Relaxed structures from a DFT study of Be on Zn's site at the coherent twin boundary on (111) in ZnSe (F-43m)

They can include metastable forms and reference structures, such as a clean host or a free molecule. Learned potentials proposed many of the starting structures, and made any amorphous part.

A guest at one site (BeSe120Zn119), relaxed in r2SCAN:
240
Lattice="12.0207 -6.9402 0 0 13.8803 0 0 0 32.7394" pbc="T T T"
Zn 10.028 -3.476 0.013
Zn 6 3.464 0.013
Zn 2.004 10.422 0.013
Se 6.018 -3.474 2.448
Se 8.021 -0.005 2.448
Se 10.01 3.466 2.448
Se 0.001 6.949 2.448
Se 4.007 6.949 2.448
Se 8.007 6.935 2.448
Se 10.041 -3.484 2.473
Se 4.009 -0.001 2.451
Se 2.004 3.472 2.451
Se 5.987 3.456 2.473
Se 12.019 6.939 2.451
Se 2.004 10.437 2.473
Zn 8.022 -4.631 3.268
Zn 6.015 -1.159 3.259
Zn 10.025 -1.162 3.268
Zn 2.004 -1.126 3.306
Zn 0.027 2.298 3.306
Zn 3.98 2.298 3.306
Zn 8.006 2.309 3.268
Zn 2.004 5.788 3.259
Zn 6.003 5.779 3.269
Zn 10.013 5.781 3.259
Zn 0.001 9.262 3.268
Zn 4.007 9.262 3.268
Se 8.042 -4.64 5.721
Se 6.017 -1.161 5.71
Se 10.043 -1.174 5.721
Se 7.986 2.3 5.721
Se 2.004 5.791 5.71
Se 5.986 5.766 5.721
Se 10.011 5.78 5.71
Se 0.003 9.284 5.721
Se 4.005 9.284 5.721
Se 2.004 -0.999 5.771
Se 0.137 2.235 5.771
Se 3.871 2.235 5.771
Zn 10.067 -5.79 6.535
Zn 3.988 -2.267 6.535
Zn 8.024 -2.319 6.534
Be 2.004 1.157 6.533
Zn 5.961 1.15 6.535
Zn 10.018 1.157 6.532
Zn 0.031 4.587 6.535
Zn 3.977 4.587 6.535
Zn 8.005 4.621 6.534
Zn 2.004 8.108 6.534
Zn 6.011 8.097 6.532
Zn 0.02 11.613 6.535
Se 2.004 1.157 8.827
Se 10.021 -5.785 8.993
Se 4.007 -2.31 8.993
Se 8.015 -2.314 8.993
Se 6.008 1.155 8.993
Se 10.018 1.157 8.991
Se 0.003 4.625 8.993
Se 4.005 4.625 8.993
Se 8.014 4.626 8.993
Se 2.004 8.098 8.993
Se 6.011 8.097 8.991
Se 0.001 11.57 8.993
Zn 8.016 -4.628 9.81
Zn 6.011 -1.157 9.812
Zn 10.019 -1.158 9.81
Zn 2.004 -1.126 9.77
Zn 0.027 2.298 9.77
Zn 3.981 2.298 9.77
Zn 8.013 2.313 9.81
Zn 2.004 5.784 9.812
Zn 6.009 5.782 9.81
Zn 10.017 5.783 9.812
Zn 0.001 9.255 9.81
Zn 4.007 9.255 9.81
Se 2.004 -1.142 12.231
Se 0.013 2.306 12.231
Se 3.995 2.306 12.231
Se 8.017 -4.629 12.262
Se 6.012 -1.158 12.264
Se 10.021 -1.158 12.262
Se 8.012 2.311 12.262
Se 2.004 5.785 12.264
Se 6.007 5.782 12.262
Se 10.016 5.783 12.265
Se -0.001 9.257 12.262
Se 4.008 9.257 12.262
Zn 6.014 -3.471 13.081
Zn 10.03 -3.477 13.064
Zn 0.003 0.001 13.072
Zn 4.005 0.001 13.072
Zn 8.016 -0.003 13.081
Zn 2.004 3.467 13.072
Zn 5.998 3.463 13.064
Zn 10.014 3.469 13.081
Zn 0.001 6.943 13.081
Zn 4.006 6.943 13.081
Zn 8.012 6.938 13.081
Zn 2.004 10.424 13.064
Se 6.012 -3.47 15.536
Se 10.023 -3.473 15.523
Se 0.001 0.001 15.527
Se 4.006 0.001 15.527
Se 8.015 -0.001 15.535
Se 2.004 3.469 15.527
Se 6.005 3.467 15.523
Se 10.016 3.47 15.536
Se 0.001 6.942 15.536
Se 4.007 6.942 15.536
Se 8.013 6.939 15.536
Se 2.004 10.416 15.523
Zn 10.019 -5.784 16.35
Zn 4.007 -2.312 16.35
Zn 8.02 -2.317 16.349
Zn 6.009 1.156 16.35
Zn 0.001 4.626 16.35
Zn 4.006 4.626 16.35
Zn 8.008 4.624 16.349
Zn 2.004 8.103 16.349
Zn 0 11.568 16.35
Zn 2.004 1.157 16.35
Zn 10.017 1.157 16.355
Zn 6.011 8.097 16.355
Se 10.018 -5.784 18.805
Se 4.007 -2.313 18.805
Se 8.016 -2.315 18.805
Se 2.004 1.157 18.805
Se 6.01 1.157 18.805
Se 10.017 1.157 18.809
Se 0.001 4.626 18.805
Se 4.007 4.626 18.805
Se 8.012 4.626 18.805
Se 2.004 8.099 18.805
Se 6.011 8.097 18.809
Se 0 11.568 18.805
Zn 8.015 -4.627 19.626
Zn 2.004 -1.156 19.626
Zn 6.012 -1.157 19.624
Zn 10.018 -1.157 19.626
Zn 0 2.313 19.626
Zn 4.007 2.313 19.626
Zn 8.013 2.313 19.626
Zn 2.004 5.785 19.624
Zn 6.01 5.783 19.626
Zn 10.016 5.783 19.624
Zn 0 9.255 19.626
Zn 4.007 9.255 19.626
Se 8.014 -4.627 22.081
Se 2.004 -1.156 22.081
Se 6.011 -1.157 22.079
Se 10.018 -1.157 22.081
Se 0 2.313 22.081
Se 4.007 2.313 22.081
Se 8.014 2.313 22.081
Se 2.004 5.784 22.079
Se 6.01 5.783 22.081
Se 10.017 5.783 22.079
Se 0 9.254 22.081
Se 4.007 9.254 22.081
Zn 6.011 -3.47 22.906
Zn 10.018 -3.47 22.906
Zn -0.001 0 22.906
Zn 4.008 0 22.906
Zn 8.014 0 22.906
Zn 2.003 3.471 22.906
Zn 6.01 3.47 22.906
Zn 10.017 3.47 22.906
Zn 0.001 6.94 22.906
Zn 4.006 6.94 22.906
Zn 8.014 6.94 22.906
Zn 2.003 10.411 22.906
Se 6.011 -3.47 25.367
Se 10.018 -3.47 25.366
Se -0.001 0 25.368
Se 4.008 0 25.368
Se 8.014 0 25.367
Se 2.004 3.471 25.368
Se 6.01 3.47 25.366
Se 10.017 3.47 25.367
Se 0 6.94 25.367
Se 4.007 6.94 25.367
Se 8.014 6.94 25.367
Se 2.004 10.411 25.366
Zn 8.014 -4.627 26.188
Zn 2.004 -1.157 26.189
Zn 6.011 -1.157 26.191
Zn 10.018 -1.157 26.188
Zn 0 2.313 26.189
Zn 4.007 2.313 26.189
Zn 8.014 2.314 26.188
Zn 2.004 5.784 26.191
Zn 6.01 5.783 26.188
Zn 10.017 5.783 26.191
Zn 0 9.254 26.188
Zn 4.007 9.254 26.188
Se 8.015 -4.627 28.642
Se 2.004 -1.157 28.643
Se 6.013 -1.158 28.647
Se 10.018 -1.157 28.642
Se 0 2.314 28.643
Se 4.007 2.314 28.643
Se 8.013 2.313 28.642
Se 2.004 5.786 28.647
Se 6.01 5.783 28.642
Se 10.015 5.782 28.647
Se 0 9.254 28.642
Se 4.007 9.254 28.642
Zn 10.017 -5.783 29.464
Zn 4.007 -2.313 29.464
Zn 8.017 -2.315 29.466
Zn 2.004 1.157 29.461
Zn 6.011 1.157 29.464
Zn 10.017 1.157 29.459
Zn 0 4.627 29.464
Zn 4.007 4.627 29.464
Zn 8.011 4.625 29.466
Zn 2.004 8.101 29.466
Zn 6.01 8.097 29.459
Zn 0 11.567 29.464
Se 4.009 -2.314 31.919
Se 8.023 -2.319 31.923
Se 2.004 1.157 31.916
Se 6.011 1.155 31.919
Se 10.017 1.157 31.912
Se 0.001 4.628 31.919
Se 4.006 4.628 31.919
Se 8.005 4.621 31.923
Se 12.019 4.627 31.919
Se 2.004 8.108 31.923
Se 6.011 8.097 31.912
Se 10.017 8.095 31.919
Zn 6.015 -3.471 32.734
Zn 0.001 0 32.736
Zn 4.007 0 32.736
Zn 8.017 -0.003 32.734
Zn 2.004 3.469 32.735
Zn 10.014 3.469 32.734
Zn 0.001 6.944 32.734
Zn 4.006 6.944 32.734
Zn 8.011 6.937 32.734

A guest at one site (BeSe120Zn119), relaxed in r2SCAN:
240
Lattice="12.0207 -6.9402 0 0 13.8803 0 0 0 32.7394" pbc="T T T"
Zn 6.011 -3.468 -0.001
Zn 10.019 -3.472 -0.001
Zn 10.016 3.468 -0.001
Zn 0.002 6.94 -0.001
Zn 8.012 6.94 -0.001
Zn 2.003 10.412 -0.001
Se 4.007 -0.003 2.445
Se 2.001 3.471 2.445
Se 6.013 3.471 2.445
Se 6.012 -3.465 2.455
Se 10.021 -3.474 2.455
Se -0.001 -0.001 2.451
Se 8.015 -0.001 2.451
Se 10.013 3.466 2.455
Se 0.005 6.938 2.455
Se 4.007 6.941 2.451
Se 8.009 6.938 2.455
Se 2.002 10.415 2.455
Zn 4.007 2.313 3.246
Zn 8.014 -4.627 3.271
Zn 10.019 -1.158 3.267
Zn 2.003 -1.15 3.278
Zn 6.011 -1.15 3.278
Zn 0.006 2.309 3.278
Zn 8.008 2.309 3.278
Zn 2.01 5.78 3.278
Zn 6.004 5.78 3.278
Zn 10.016 5.782 3.267
Zn 0 9.253 3.271
Zn 4.007 9.256 3.267
Se 8.014 -4.627 5.726
Se 10.019 -1.158 5.721
Se 2.005 -1.141 5.735
Se 6.009 -1.141 5.735
Se 0.014 2.306 5.735
Se 4.007 2.313 5.696
Se 8 2.306 5.735
Se 2.017 5.774 5.735
Se 5.997 5.774 5.735
Se 10.016 5.783 5.721
Se 0 9.253 5.726
Se 4.007 9.255 5.721
Zn 10.022 -5.783 6.545
Zn 4.007 -2.311 6.542
Zn 8.012 -2.31 6.545
Zn 10.013 1.157 6.545
Zn 0.002 4.626 6.542
Zn 8.012 4.626 6.542
Zn 2.006 8.093 6.545
Zn 6.008 8.093 6.545
Zn 0.002 11.571 6.545
Zn 2.03 1.172 6.581
Zn 5.984 1.172 6.581
Zn 4.007 4.596 6.581
Se 10.044 -5.773 9.004
Se 7.992 -2.295 9.004
Se 12.017 -2.311 8.999
Se 9.99 1.167 9.004
Se 8.018 4.629 8.999
Se 2.008 8.068 9.003
Se 6.006 8.068 9.004
Se 0.022 11.585 9.004
Se 4.007 11.562 8.999
Se 2.141 1.236 9.052
Se 5.873 1.236 9.052
Se 4.007 4.468 9.052
Zn 8.014 -4.627 9.809
Zn 10.01 -1.153 9.815
Zn 2.029 -1.115 9.813
Zn 5.985 -1.115 9.813
Zn 0.049 2.315 9.813
Be 4.007 2.313 9.813
Zn 7.965 2.315 9.813
Zn 2.027 5.74 9.813
Zn 5.987 5.74 9.813
Zn 10.024 5.788 9.815
Zn 4.007 9.245 9.815
Zn 0 9.253 9.809
Se 4.007 2.313 12.095
Se 8.014 -4.627 12.262
Se 2.002 -1.153 12.265
Se 6.012 -1.153 12.265
Se 10.018 -1.157 12.267
Se 0.003 2.31 12.265
Se 8.011 2.31 12.265
Se 2.008 5.782 12.265
Se 6.006 5.782 12.265
Se 10.016 5.783 12.267
Se 0 9.253 12.262
Se 4.007 9.255 12.267
Zn 4.007 0.03 13.037
Zn 2.03 3.455 13.037
Zn 5.984 3.455 13.037
Zn 6.011 -3.468 13.08
Zn 10.019 -3.472 13.08
Zn 8.015 -0.001 13.085
Zn 10.015 3.468 13.08
Zn 0.002 6.939 13.08
Zn 4.007 6.942 13.085
Zn 8.011 6.939 13.08
Zn 12.019 6.939 13.085
Zn 2.003 10.413 13.08
Se 6.011 -3.467 15.533
Se 10.02 -3.473 15.533
Se 4.007 0.015 15.5
Se 8.015 -0.001 15.537
Se 2.016 3.463 15.5
Se 5.997 3.462 15.5
Se 10.015 3.467 15.533
Se 0.004 6.939 15.533
Se 4.007 6.941 15.537
Se 8.01 6.939 15.533
Se 2.002 10.414 15.533
Se -0.001 13.879 15.537
Zn 4.007 -2.299 16.335
Zn 2.007 1.158 16.343
Zn 6.007 1.158 16.343
Zn 0.013 4.619 16.335
Zn 4.007 4.623 16.343
Zn 8.001 4.619 16.335
Zn 8.017 -2.314 16.353
Zn 10.02 1.154 16.353
Zn 12.017 4.626 16.353
Zn 2.004 8.1 16.353
Zn 6.009 8.1 16.353
Zn 10.015 8.094 16.353
Se 4.007 -2.307 18.794
Se 8.015 -2.314 18.807
Se 2.005 1.157 18.798
Se 6.009 1.157 18.798
Se 10.018 1.155 18.807
Se 0.005 4.623 18.794
Se 4.007 4.625 18.798
Se 8.008 4.623 18.794
Se 12.019 4.626 18.807
Se 2.004 8.098 18.807
Se 6.01 8.098 18.807
Se 10.016 8.095 18.807
Zn 8.014 -4.627 19.626
Zn 2.004 -1.155 19.621
Zn 6.01 -1.155 19.621
Zn 10.023 -1.16 19.62
Zn 0.001 2.313 19.621
Zn 4.007 2.313 19.622
Zn 8.012 2.313 19.621
Zn 2.005 5.782 19.621
Zn 6.009 5.782 19.621
Zn 10.011 5.78 19.62
Zn 0 9.253 19.626
Zn 4.007 9.26 19.62
Se 8.014 -4.627 22.081
Se 2.004 -1.156 22.076
Se 6.01 -1.156 22.076
Se 10.019 -1.158 22.076
Se 0.001 2.313 22.076
Se 4.007 2.313 22.077
Se 8.013 2.313 22.076
Se 2.004 5.783 22.076
Se 6.01 5.783 22.076
Se 10.015 5.782 22.076
Se 0 9.253 22.08
Se 4.007 9.256 22.076
Zn 6.01 -3.469 22.903
Zn 10.018 -3.471 22.903
Zn 4.007 0 22.902
Zn 8.015 -0.001 22.9
Zn 2.004 3.47 22.902
Zn 6.01 3.47 22.902
Zn 10.016 3.469 22.903
Zn 0.001 6.939 22.903
Zn 4.007 6.941 22.9
Zn 8.013 6.939 22.903
Zn 12.019 6.939 22.9
Zn 2.004 10.411 22.903
Se 6.01 -3.47 25.364
Se 10.017 -3.47 25.364
Se 0 0 25.362
Se 4.007 0 25.363
Se 8.014 0 25.362
Se 2.003 3.47 25.363
Se 6.011 3.47 25.363
Se 10.017 3.47 25.364
Se 0 6.94 25.364
Se 4.007 6.94 25.362
Se 8.014 6.94 25.364
Se 2.004 10.41 25.364
Zn 8.014 -4.627 26.185
Zn 2.003 -1.157 26.185
Zn 6.011 -1.157 26.185
Zn 10.017 -1.157 26.185
Zn 0 2.313 26.185
Zn 4.007 2.313 26.184
Zn 8.014 2.313 26.185
Zn 2.004 5.784 26.185
Zn 6.01 5.784 26.185
Zn 10.018 5.783 26.185
Zn 0 9.253 26.185
Zn 4.007 9.253 26.185
Se 8.014 -4.627 28.64
Se 2.003 -1.157 28.64
Se 6.011 -1.157 28.64
Se 10.016 -1.156 28.64
Se 0 2.313 28.64
Se 4.007 2.313 28.639
Se 8.014 2.313 28.64
Se 2.003 5.784 28.64
Se 6.011 5.784 28.64
Se 10.018 5.784 28.64
Se 0 9.253 28.64
Se 4.007 9.252 28.64
Zn 10.017 -5.784 29.461
Zn 4.007 -2.314 29.458
Zn 8.014 -2.314 29.461
Zn 2.003 1.156 29.458
Zn 6.011 1.156 29.458
Zn 10.018 1.157 29.461
Zn -0.001 4.627 29.458
Zn 4.007 4.627 29.458
Zn 8.015 4.627 29.458
Zn 2.003 8.097 29.461
Zn 6.011 8.097 29.461
Zn 0 11.566 29.461
Se 8.015 -2.314 31.917
Se 12.019 -2.313 31.914
Se 2.003 1.156 31.914
Se 6.011 1.156 31.913
Se 10.019 1.156 31.917
Se 4.007 4.627 31.913
Se 8.016 4.628 31.914
Se 2.004 8.098 31.917
Se 6.01 8.098 31.917
Se 10.016 8.096 31.917
Se -0.001 11.566 31.917
Se 4.007 11.565 31.914
Zn 0 0 32.735
Zn 4.007 -0.002 32.73
Zn 8.014 0 32.735
Zn 2.002 3.471 32.73
Zn 6.012 3.471 32.73
Zn 4.007 6.94 32.735

A guest at one site (BeSe120Zn119), relaxed in r2SCAN:
240
Lattice="12.0207 -6.9402 0 0 13.8803 0 0 0 32.7394" pbc="T T T"
Zn 4.007 0.032 0.036
Zn 2.032 3.454 0.035
Zn 5.983 3.454 0.036
Se 10.044 -3.482 2.449
Se 6.008 -3.441 2.449
Se 8.019 -0.003 2.441
Se 9.991 3.458 2.449
Se 0.024 6.923 2.449
Se 4.007 6.945 2.441
Se 7.99 6.923 2.449
Se 12.017 6.938 2.441
Se 2.007 10.439 2.449
Se 4.007 0.158 2.501
Se 2.14 3.391 2.501
Se 5.874 3.391 2.501
Zn 8.014 -4.627 3.255
Zn 10.026 -1.161 3.255
Zn 2.026 -1.113 3.258
Zn 5.988 -1.113 3.258
Zn 0.05 2.311 3.258
Be 4.008 2.313 3.262
Zn 7.965 2.311 3.258
Zn 2.031 5.742 3.258
Zn 5.984 5.742 3.258
Zn 10.009 5.779 3.255
Zn 0 9.254 3.255
Zn 4.007 9.263 3.255
Se 4.007 2.313 5.545
Se 8.014 -4.627 5.709
Se 2.006 -1.156 5.709
Se 6.008 -1.156 5.709
Se 10.017 -1.157 5.708
Se 0.002 2.315 5.709
Se 8.012 2.315 5.709
Se 2.003 5.781 5.709
Se 6.011 5.781 5.709
Se 10.018 5.784 5.708
Se 0 9.254 5.709
Se 4.007 9.253 5.708
Zn 10.019 -5.784 6.53
Zn 4.007 -2.314 6.531
Zn 8.014 -2.312 6.53
Zn 2.029 1.171 6.489
Zn 5.986 1.171 6.489
Zn 10.016 1.156 6.53
Zn 0 4.627 6.531
Zn 4.007 4.598 6.489
Zn 8.015 4.627 6.531
Zn 2.005 8.096 6.53
Zn 6.01 8.096 6.53
Zn 0.001 11.568 6.53
Se 10.019 -5.783 8.99
Se 4.007 -2.315 8.989
Se 8.013 -2.312 8.99
Se 2.015 1.163 8.958
Se 6 1.163 8.958
Se 10.016 1.157 8.99
Se -0.001 4.627 8.989
Se 4.007 4.614 8.958
Se 8.015 4.628 8.989
Se 2.004 8.095 8.989
Se 6.01 8.095 8.989
Se 0.002 11.568 8.99
Zn 8.014 -4.627 9.809
Zn 10.016 -1.156 9.81
Zn 2.006 -1.147 9.798
Zn 6.008 -1.147 9.798
Zn 0.01 2.311 9.798
Zn 4.007 2.313 9.807
Zn 8.004 2.311 9.798
Zn 2.011 5.777 9.798
Zn 6.003 5.777 9.798
Zn 10.018 5.784 9.81
Zn 0 9.254 9.809
Zn 4.007 9.252 9.81
Se 8.014 -4.627 12.262
Se 2.004 -1.153 12.254
Se 6.011 -1.153 12.254
Se 10.018 -1.157 12.263
Se 0.004 2.311 12.254
Se 4.007 2.313 12.258
Se 8.011 2.311 12.254
Se 2.007 5.782 12.254
Se 6.007 5.782 12.254
Se 10.017 5.783 12.263
Se 0 9.254 12.262
Se 4.007 9.255 12.263
Zn 6.011 -3.466 13.077
Zn 10.021 -3.472 13.077
Zn 0 0 13.079
Zn 4.007 0 13.078
Zn 8.014 0 13.079
Zn 2.004 3.47 13.078
Zn 6.011 3.47 13.078
Zn 10.014 3.468 13.077
Zn 0.004 6.938 13.077
Zn 4.007 6.94 13.079
Zn 8.01 6.939 13.077
Zn 2.003 10.414 13.077
Se 6.011 -3.468 15.533
Se 10.019 -3.471 15.533
Se 0 0 15.534
Se 4.007 0 15.533
Se 8.014 0 15.534
Se 2.004 3.47 15.533
Se 6.01 3.47 15.533
Se 10.016 3.469 15.533
Se 0.001 6.939 15.533
Se 4.007 6.94 15.534
Se 8.013 6.939 15.533
Se 2.003 10.412 15.533
Zn 10.016 -5.784 16.353
Zn 4.007 -2.313 16.355
Zn 8.015 -2.314 16.353
Zn 2.004 1.157 16.354
Zn 6.01 1.157 16.354
Zn 10.018 1.156 16.353
Zn 0.001 4.626 16.355
Zn 4.007 4.627 16.354
Zn 8.013 4.626 16.355
Zn 2.004 8.098 16.353
Zn 6.01 8.098 16.353
Zn -0.001 11.567 16.353
Se 10.017 -5.784 18.809
Se 4.007 -2.313 18.81
Se 8.014 -2.313 18.809
Se 2.004 1.157 18.809
Se 6.01 1.157 18.809
Se 10.018 1.157 18.809
Se 0 4.627 18.81
Se 4.007 4.627 18.809
Se 8.014 4.627 18.81
Se 2.004 8.097 18.809
Se 6.01 8.097 18.809
Se 0 11.567 18.809
Zn 8.014 -4.627 19.629
Zn 2.003 -1.157 19.629
Zn 6.011 -1.157 19.629
Zn 10.017 -1.157 19.629
Zn 0 2.313 19.629
Zn 4.007 2.313 19.629
Zn 8.014 2.313 19.629
Zn 2.004 5.784 19.629
Zn 6.01 5.784 19.629
Zn 10.017 5.783 19.629
Zn 0 9.254 19.629
Zn 4.007 9.254 19.629
Se 8.014 -4.627 22.084
Se 2.003 -1.156 22.084
Se 6.011 -1.156 22.084
Se 10.017 -1.157 22.084
Se 0 2.313 22.084
Se 4.007 2.313 22.084
Se 8.014 2.313 22.084
Se 2.004 5.784 22.084
Se 6.01 5.784 22.084
Se 10.017 5.784 22.084
Se 0 9.254 22.084
Se 4.007 9.253 22.084
Zn 6.01 -3.47 22.909
Zn 10.018 -3.47 22.909
Zn -0.001 0 22.912
Zn 4.007 0 22.909
Zn 8.015 0 22.912
Zn 2.003 3.47 22.909
Zn 6.011 3.47 22.909
Zn 10.017 3.47 22.909
Zn 0 6.94 22.909
Zn 4.007 6.941 22.912
Zn 8.014 6.94 22.909
Zn 2.004 10.411 22.909
Se 6.01 -3.469 25.369
Se 10.018 -3.47 25.369
Se 4.007 0 25.37
Se 8.016 -0.001 25.374
Se 2.003 3.47 25.37
Se 6.011 3.47 25.37
Se 10.017 3.47 25.369
Se 0.001 6.94 25.369
Se 4.007 6.943 25.374
Se 8.013 6.94 25.369
Se 12.019 6.939 25.374
Se 2.004 10.411 25.369
Zn 8.014 -4.627 26.188
Zn 2.004 -1.157 26.193
Zn 6.011 -1.157 26.193
Zn 10.021 -1.159 26.196
Zn 0 2.313 26.193
Zn 4.007 2.313 26.19
Zn 8.014 2.313 26.193
Zn 2.004 5.783 26.193
Zn 6.011 5.783 26.193
Zn 10.014 5.781 26.196
Zn 0 9.254 26.188
Zn 4.007 9.258 26.196
Se 8.014 -4.627 28.641
Se 2.002 -1.157 28.648
Se 6.012 -1.157 28.648
Se -0.001 2.312 28.648
Se 4.007 2.313 28.644
Se 8.015 2.312 28.648
Se 2.004 5.785 28.648
Se 6.01 5.785 28.648
Se 0 9.254 28.641
Se 10.027 -1.162 28.651
Se 10.008 5.778 28.651
Se 4.007 9.265 28.651
Zn 4.007 -2.301 29.481
Zn 8.018 -2.314 29.462
Zn 2.004 1.157 29.464
Zn 6.01 1.157 29.464
Zn 10.02 1.154 29.462
Zn 0.011 4.621 29.481
Zn 4.007 4.626 29.464
Zn 8.004 4.621 29.481
Zn 12.017 4.626 29.462
Zn 2.005 8.101 29.462
Zn 6.009 8.101 29.462
Zn 10.015 8.094 29.462
Se 4.007 -2.286 31.941
Se 8.022 -2.317 31.916
Se 2.002 1.156 31.919
Se 6.013 1.156 31.919
Se 10.024 1.152 31.916
Se 0.024 4.613 31.941
Se 4.007 4.629 31.919
Se 7.99 4.613 31.941
Se 12.013 4.623 31.916
Se 2.005 8.105 31.916
Se 6.01 8.105 31.916
Se 10.011 8.092 31.916
Zn 6.01 -3.461 32.736
Zn 10.025 -3.474 32.736
Zn 8.018 -0.002 32.729
Zn 10.01 3.466 32.736
Zn 0.008 6.935 32.736
Zn 4.007 6.945 32.729
Zn 8.007 6.935 32.736
Zn 12.017 6.938 32.729
Zn 2.004 10.419 32.736
